Relaxed crystal structures

Mg3RuGa2 (Immm), relaxed in r2SCAN:
{"group": "Immm", "cell": {"a": 3.276, "b": 4.381, "c": 14.798}, "sites": [["Mg", "2a", 0, 0, 0], ["Mg", "4j", 0.5, 0, 0.1832], ["Ru", "2c", 0.5, 0.5, 0], ["Ga", "4j", 0.5, 0, 0.3707]]}

MgAuGa2 (P-3m1), relaxed in r2SCAN:
{"group": "P-3m1", "cell": {"a": 4.501, "c": 8.744}, "sites": [["Ga", "2c", 0, 0, 0.2756], ["Au", "2d", "1/3", "2/3", 0.208], ["Mg", "2d", "1/3", "2/3", 0.8973], ["Ga", "2d", "1/3", "2/3", 0.5455]]}

MgAuGa2 (P63mc), no spin, relaxed in r2SCAN:
{"group": "P6_3mc", "cell": {"a": 4.536, "c": 8.293}, "sites": [["Ga", "2a", 0, 0, 0.25], ["Au", "2b", "1/3", "2/3", 0.2881], ["Mg", "2b", "1/3", "2/3", 0.9496], ["Ga", "2b", "1/3", "2/3", 0.608]]}

MgPt2Ga (I4/mmm), relaxed in r2SCAN:
{"group": "I4/mmm", "cell": {"a": 4.057, "c": 7.258}, "sites": [["Mg", "2a", 0, 0, 0], ["Ga", "2b", 0, 0, 0.5], ["Pt", "4d", 0, 0.5, 0.25]]}

Mg2PtGa3 (Cmcm), relaxed in r2SCAN:
{"group": "Cmcm", "cell": {"a": 5.382, "b": 8.996, "c": 8.342}, "sites": [["Mg", "8f", 0, 0.3246, 0.0638], ["Ga", "4a", 0, 0, 0], ["Pt", "4c", 0, 0.8203, 0.25], ["Ga", "8g", 0.2632, 0.0751, 0.25]]}

Mg2PtGa3 (P63/mmc), no spin, relaxed in r2SCAN:
{"group": "P6_3/mmc", "cell": {"a": 5.212, "c": 8.491}, "sites": [["Mg", "4f", "1/3", "2/3", 0.0614], ["Pt", "2a", 0, 0, 0], ["Ga", "6h", 0.83, 0.66, 0.25]]}

Mg3Pt6Ga2Sb (I4/mmm), relaxed in r2SCAN:
{"group": "I4/mmm", "cell": {"a": 4.071, "c": 47.87}, "sites": [["Mg", "2a", 0, 0, 0], ["Mg", "2b", 0, 0, 0.5], ["Mg", "4e", 0, 0, 0.4241], ["Mg", "4e", 0, 0, 0.3487], ["Ga", "4e", 0, 0, 0.0754], ["Ga", "4e", 0, 0, 0.1502], ["Sb", "4e", 0, 0, 0.2251], ["Pt", "8g", 0, 0.5, 0.0392], ["Pt", "8g", 0, 0.5, 0.1133], ["Pt", "8g", 0, 0.5, 0.1878]]}

Mg3Pt6Ga2Bi (I4/mmm), relaxed in r2SCAN:
{"group": "I4/mmm", "cell": {"a": 4.078, "c": 48.321}, "sites": [["Mg", "2a", 0, 0, 0], ["Mg", "2b", 0, 0, 0.5], ["Mg", "4e", 0, 0, 0.425], ["Mg", "4e", 0, 0, 0.3507], ["Ga", "4e", 0, 0, 0.0746], ["Ga", "4e", 0, 0, 0.149], ["Bi", "4e", 0, 0, 0.2252], ["Pt", "8g", 0, 0.5, 0.0387], ["Pt", "8g", 0, 0.5, 0.112], ["Pt", "8g", 0, 0.5, 0.1849]]}

Mg3Rh6Ga2Bi (I4/mmm), relaxed in r2SCAN:
{"group": "I4/mmm", "cell": {"a": 4.27, "c": 42.02}, "sites": [["Mg", "2a", 0, 0, 0], ["Mg", "2b", 0, 0, 0.5], ["Mg", "4e", 0, 0, 0.4264], ["Mg", "4e", 0, 0, 0.1448], ["Ga", "4e", 0, 0, 0.0732], ["Ga", "4e", 0, 0, 0.3526], ["Bi", "4e", 0, 0, 0.2213], ["Rh", "8g", 0, 0.5, 0.0381], ["Rh", "8g", 0, 0.5, 0.1096], ["Rh", "8g", 0, 0.5, 0.182]]}

Mg3Pd6Ga2Bi (I4/mmm), relaxed in r2SCAN:
{"group": "I4/mmm", "cell": {"a": 4.192, "c": 45.36}, "sites": [["Mg", "2a", 0, 0, 0], ["Mg", "2b", 0, 0, 0.5], ["Mg", "4e", 0, 0, 0.4236], ["Mg", "4e", 0, 0, 0.3489], ["Ga", "4e", 0, 0, 0.0762], ["Ga", "4e", 0, 0, 0.1507], ["Bi", "4e", 0, 0, 0.2287], ["Pd", "8g", 0, 0.5, 0.0399], ["Pd", "8g", 0, 0.5, 0.1137], ["Pd", "8g", 0, 0.5, 0.1862]]}

Mg3Pt6Ga2Pb (I4/mmm), relaxed in r2SCAN:
{"group": "I4/mmm", "cell": {"a": 4.072, "c": 48.701}, "sites": [["Mg", "2a", 0, 0, 0], ["Mg", "2b", 0, 0, 0.5], ["Mg", "4e", 0, 0, 0.4254], ["Mg", "4e", 0, 0, 0.3516], ["Ga", "4e", 0, 0, 0.0743], ["Ga", "4e", 0, 0, 0.1481], ["Pb", "4e", 0, 0, 0.2245], ["Pt", "8g", 0, 0.5, 0.0385], ["Pt", "8g", 0, 0.5, 0.1112], ["Pt", "8g", 0, 0.5, 0.1834]]}

Mg3Pd6Ga2Sb (I4/mmm), relaxed in PBEsol:
{"group": "I4/mmm", "cell": {"a": 4.134, "c": 44.831}, "sites": [["Mg", "2a", 0, 0, 0], ["Mg", "2b", 0, 0, 0.5], ["Mg", "4e", 0, 0, 0.4216], ["Mg", "4e", 0, 0, 0.3449], ["Ga", "4e", 0, 0, 0.078], ["Ga", "4e", 0, 0, 0.1545], ["Sb", "4e", 0, 0, 0.2317], ["Pd", "8g", 0, 0.5, 0.0408], ["Pd", "8g", 0, 0.5, 0.1166], ["Pd", "8g", 0, 0.5, 0.1917]]}

Mg3Pt4Au2Ga2Bi (I4/mmm), relaxed in r2SCAN:
{"group": "I4/mmm", "cell": {"a": 4.123, "c": 48.386}, "sites": [["Mg", "2a", 0, 0, 0], ["Mg", "2b", 0, 0, 0.5], ["Mg", "4e", 0, 0, 0.4258], ["Mg", "4e", 0, 0, 0.3521], ["Ga", "4e", 0, 0, 0.0733], ["Ga", "4e", 0, 0, 0.1459], ["Bi", "4e", 0, 0, 0.2319], ["Pt", "8g", 0, 0.5, 0.0384], ["Pt", "8g", 0, 0.5, 0.1105], ["Au", "8g", 0, 0.5, 0.1862]]}

Mg3Rh4Pd2Ga2Sb (I4/mmm), relaxed in PBEsol:
{"group": "I4/mmm", "cell": {"a": 4.333, "c": 38.043}, "sites": [["Mg", "2a", 0, 0, 0], ["Mg", "2b", 0, 0, 0.5], ["Mg", "4e", 0, 0, 0.4207], ["Mg", "4e", 0, 0, 0.1586], ["Ga", "4e", 0, 0, 0.0793], ["Ga", "4e", 0, 0, 0.3437], ["Sb", "4e", 0, 0, 0.2501], ["Rh", "8g", 0, 0.5, 0.0416], ["Rh", "8g", 0, 0.5, 0.1197], ["Pd", "8g", 0, 0.5, 0.199]]}

Mg3Pt4Ag2Ga2Bi (I4/mmm), relaxed in r2SCAN:
{"group": "I4/mmm", "cell": {"a": 4.1, "c": 49.224}, "sites": [["Mg", "2a", 0, 0, 0], ["Mg", "2b", 0, 0, 0.5], ["Mg", "4e", 0, 0, 0.4267], ["Mg", "4e", 0, 0, 0.3539], ["Ga", "4e", 0, 0, 0.0724], ["Ga", "4e", 0, 0, 0.1443], ["Bi", "4e", 0, 0, 0.233], ["Pt", "8g", 0, 0.5, 0.038], ["Pt", "8g", 0, 0.5, 0.1093], ["Ag", "8g", 0, 0.5, 0.1866]]}

Mg3Pt6HgGa2 (I4/mmm), relaxed in PBEsol:
{"group": "I4/mmm", "cell": {"a": 4.086, "c": 43.891}, "sites": [["Mg", "2a", 0, 0, 0], ["Mg", "2b", 0, 0, 0.5], ["Mg", "4e", 0, 0, 0.4179], ["Mg", "4e", 0, 0, 0.3373], ["Ga", "4e", 0, 0, 0.0817], ["Ga", "4e", 0, 0, 0.1639], ["Hg", "4e", 0, 0, 0.25], ["Pt", "8g", 0, 0.5, 0.0425], ["Pt", "8g", 0, 0.5, 0.1223], ["Pt", "8g", 0, 0.5, 0.2019]]}

Mg3Pt6HgGa2 (I4/mmm), relaxed in r2SCAN:
{"group": "I4/mmm", "cell": {"a": 4.107, "c": 44.006}, "sites": [["Mg", "2a", 0, 0, 0], ["Mg", "2b", 0, 0, 0.5], ["Mg", "4e", 0, 0, 0.4183], ["Mg", "4e", 0, 0, 0.3379], ["Ga", "4e", 0, 0, 0.0813], ["Ga", "4e", 0, 0, 0.1635], ["Hg", "4e", 0, 0, 0.25], ["Pt", "8g", 0, 0.5, 0.0422], ["Pt", "8g", 0, 0.5, 0.1218], ["Pt", "8g", 0, 0.5, 0.201]]}

Mg3Pt6HgGa2 (P4/mmm), relaxed in r2SCAN:
{"group": "P4/mmm", "cell": {"a": 4.092, "c": 11.064}, "sites": [["Mg", "1a", 0, 0, 0], ["Hg", "1c", 0.5, 0.5, 0], ["Pt", "4i", 0, 0.5, 0.1826], ["Mg", "2g", 0, 0, 0.3396], ["Ga", "2h", 0.5, 0.5, 0.3349], ["Pt", "2e", 0, 0.5, 0.5]]}

Mg3Pt6HgGa2 (P3), relaxed in r2SCAN:
{"group": "P3", "cell": {"a": 7.316, "c": 8.376}, "sites": [["Pt", "1a", 0, 0, 0.135], ["Pt", "1c", "2/3", "1/3", 0.4665], ["Pt", "1b", "1/3", "2/3", 0.8144], ["Pt", "3d", 0.3445, 0.3753, 0.27], ["Pt", "3d", 0.0138, 0.7563, 0.5947], ["Pt", "3d", 0.7076, 0.0467, 0.925], ["Ga", "1a", 0, 0, 0.8112], ["Hg", "1c", "2/3", "1/3", 0.1144], ["Hg", "1b", "1/3", "2/3", 0.4854], ["Ga", "3d", 0.9732, 0.2602, 0.3782], ["Mg", "3d", 0.6208, 0.5638, 0.7111], ["Mg", "3d", 0.319, 0.9175, 0.0511]]}
